Relaxed structures from a DFT study of C2H4 adsorbed on Al/Co-terminated CoAl(110)

They can include metastable forms and reference structures, such as a clean host or a free molecule. Learned potentials proposed many of the starting structures, and made any amorphous part.

A slab (Al32C2Co32H4), relaxed in rev-vdW-DF2 with the first 32 atoms held:
70
Lattice="9.8332 0 0 -3.2777 9.2708 0 0 0 22.5" pbc="T T F"
Al 0 0 6
Co 2.458 0 6
Al 4.917 0 6
Co 7.375 0 6
Co -0.819 2.318 6
Al 1.639 2.318 6
Co 4.097 2.318 6
Al 6.555 2.318 6
Al -1.639 4.635 6
Co 0.819 4.635 6
Al 3.278 4.635 6
Co 5.736 4.635 6
Co -2.458 6.953 6
Al 0 6.953 6
Co 2.458 6.953 6
Al 4.917 6.953 6
Co 0.819 1.159 8.007
Al 3.278 1.159 8.007
Co 5.736 1.159 8.007
Al 8.194 1.159 8.007
Al 0 3.477 8.007
Co 2.458 3.477 8.007
Al 4.917 3.477 8.007
Co 7.375 3.477 8.007
Co -0.819 5.794 8.007
Al 1.639 5.794 8.007
Co 4.097 5.794 8.007
Al 6.555 5.794 8.007
Al -1.639 8.112 8.007
Co 0.819 8.112 8.007
Al 3.278 8.112 8.007
Co 5.736 8.112 8.007
Co 2.44 0.006 10.009
Al 4.916 -0.001 10.002
Al 9.831 0.003 10.02
Co -0.809 2.315 10.001
Co 4.089 2.318 9.995
Al 6.541 2.329 10.012
Al -1.639 4.639 9.997
Co 0.825 4.625 9.996
Al 3.277 4.636 10.013
Co 5.729 4.646 9.992
Al 0.016 6.942 10.016
Co 2.469 6.952 9.996
Al 4.921 6.959 10.049
Co 7.37 6.962 10.005
Co 4.106 9.262 10
Al 1.635 2.309 10.06
Co 5.708 1.143 11.932
Co 7.385 3.519 11.92
Co -0.834 5.755 11.932
Co 0.856 8.133 11.928
Al 8.104 1.23 12.026
Co 2.482 3.503 11.956
Co 4.08 5.77 11.953
Co 5.77 8.197 12.045
Co 0.77 1.079 12.111
Al 3.275 1.164 12.111
Al 0.009 3.456 12.123
Al 4.938 3.467 12.141
Al 1.617 5.806 12.142
Al 6.545 5.805 12.114
Al -1.544 8.056 12.055
Al 3.293 8.108 12.133
C -2.88 9.024 13.663
H 5.957 8.431 13.786
C 0.297 1.149 14.068
H -2.088 8.455 14.191
H 9.143 1.51 14.386
H 1.099 1.561 14.688

A slab (Al32C2Co32H4), relaxed in rev-vdW-DF2 with the first 32 atoms held:
70
Lattice="9.8332 0 0 -3.2777 9.2708 0 0 0 22.5" pbc="T T F"
Al 0 0 6
Co 2.458 0 6
Al 4.917 0 6
Co 7.375 0 6
Co -0.819 2.318 6
Al 1.639 2.318 6
Co 4.097 2.318 6
Al 6.555 2.318 6
Al -1.639 4.635 6
Co 0.819 4.635 6
Al 3.278 4.635 6
Co 5.736 4.635 6
Co -2.458 6.953 6
Al 0 6.953 6
Co 2.458 6.953 6
Al 4.917 6.953 6
Co 0.819 1.159 8.007
Al 3.278 1.159 8.007
Co 5.736 1.159 8.007
Al 8.194 1.159 8.007
Al 0 3.477 8.007
Co 2.458 3.477 8.007
Al 4.917 3.477 8.007
Co 7.375 3.477 8.007
Co -0.819 5.794 8.007
Al 1.639 5.794 8.007
Co 4.097 5.794 8.007
Al 6.555 5.794 8.007
Al -1.639 8.112 8.007
Co 0.819 8.112 8.007
Al 3.278 8.112 8.007
Co 5.736 8.112 8.007
Al 0.004 0 10.012
Al 4.919 0.002 10.049
Co 7.357 0.013 10.02
Al 1.635 2.317 10.012
Co 4.115 2.304 10.02
Al 6.553 2.315 10.05
Co 9.011 2.32 9.994
Al -1.633 4.643 10.007
Co 0.819 4.635 9.993
Al 3.276 4.639 10.012
Co 5.739 4.635 9.992
Al -0.007 6.944 10.006
Al 4.918 6.949 10.012
Co -2.458 6.953 9.993
Co 2.455 6.953 9.992
Co -0.817 9.268 9.994
Co 0.819 1.159 11.943
Co 2.456 3.478 11.92
Co 7.405 3.523 11.924
Co -0.82 5.794 11.946
Co 4.097 5.794 11.942
Co 0.787 8.064 11.921
Co 5.738 8.111 11.92
Al 3.262 1.161 12.089
Co 5.733 1.155 12.132
Al 8.209 1.158 12.091
Al 0.012 3.479 12.15
Al 4.912 3.495 12.085
Al 1.64 5.781 12.15
Al 6.554 5.808 12.149
Al 3.284 8.094 12.084
Al -1.651 8.11 12.15
C 6.324 0.754 14.063
C 5.126 1.54 14.062
H 4.206 1.058 14.421
H 7.245 1.234 14.421
H 5.197 2.574 14.422
H 2.973 8.991 14.423

A slab (Al32C2Co32H4), relaxed in rev-vdW-DF2 with the first 32 atoms held:
70
Lattice="9.8332 0 0 -3.2777 9.2708 0 0 0 22.5" pbc="T T F"
Al 0 0 6
Co 2.458 0 6
Al 4.917 0 6
Co 7.375 0 6
Co -0.819 2.318 6
Al 1.639 2.318 6
Co 4.097 2.318 6
Al 6.555 2.318 6
Al -1.639 4.635 6
Co 0.819 4.635 6
Al 3.278 4.635 6
Co 5.736 4.635 6
Co -2.458 6.953 6
Al 0 6.953 6
Co 2.458 6.953 6
Al 4.917 6.953 6
Co 0.819 1.159 8.007
Al 3.278 1.159 8.007
Co 5.736 1.159 8.007
Al 8.194 1.159 8.007
Al 0 3.477 8.007
Co 2.458 3.477 8.007
Al 4.917 3.477 8.007
Co 7.375 3.477 8.007
Co -0.819 5.794 8.007
Al 1.639 5.794 8.007
Co 4.097 5.794 8.007
Al 6.555 5.794 8.007
Al -1.639 8.112 8.007
Co 0.819 8.112 8.007
Al 3.278 8.112 8.007
Co 5.736 8.112 8.007
Al 0 0.003 9.997
Al 4.916 0 10.013
Co 7.368 0.01 9.992
Al 1.655 2.306 10.016
Co 4.107 2.316 9.996
Al 6.56 2.323 10.049
Co 9.008 2.326 10.006
Co 0.801 4.641 10.009
Al 3.277 4.635 10.002
Co 5.744 4.626 10
Al 8.192 4.639 10.02
Co -2.449 6.95 10.001
Co 2.45 6.953 9.996
Al 4.902 6.964 10.012
Co -0.815 9.26 9.996
Al -0.004 6.944 10.06
Co 0.805 1.119 11.931
Co 2.495 3.497 11.928
Co 4.07 5.778 11.932
Co 5.745 8.154 11.92
Co 5.718 1.134 11.953
Co 7.408 3.562 12.043
Al 6.465 5.865 12.026
Co 0.842 8.137 11.956
Al 3.256 1.17 12.142
Al 8.183 1.169 12.113
Al 0.095 3.42 12.056
Al 4.931 3.472 12.132
Co -0.869 5.713 12.111
Al 1.636 5.798 12.111
Al -1.63 8.091 12.123
Al 3.299 8.102 12.141
C -1.244 4.383 13.662
H 7.593 3.787 13.784
C -1.343 5.779 14.067
H -0.453 3.812 14.19
H 7.503 6.141 14.387
H -0.541 6.188 14.69
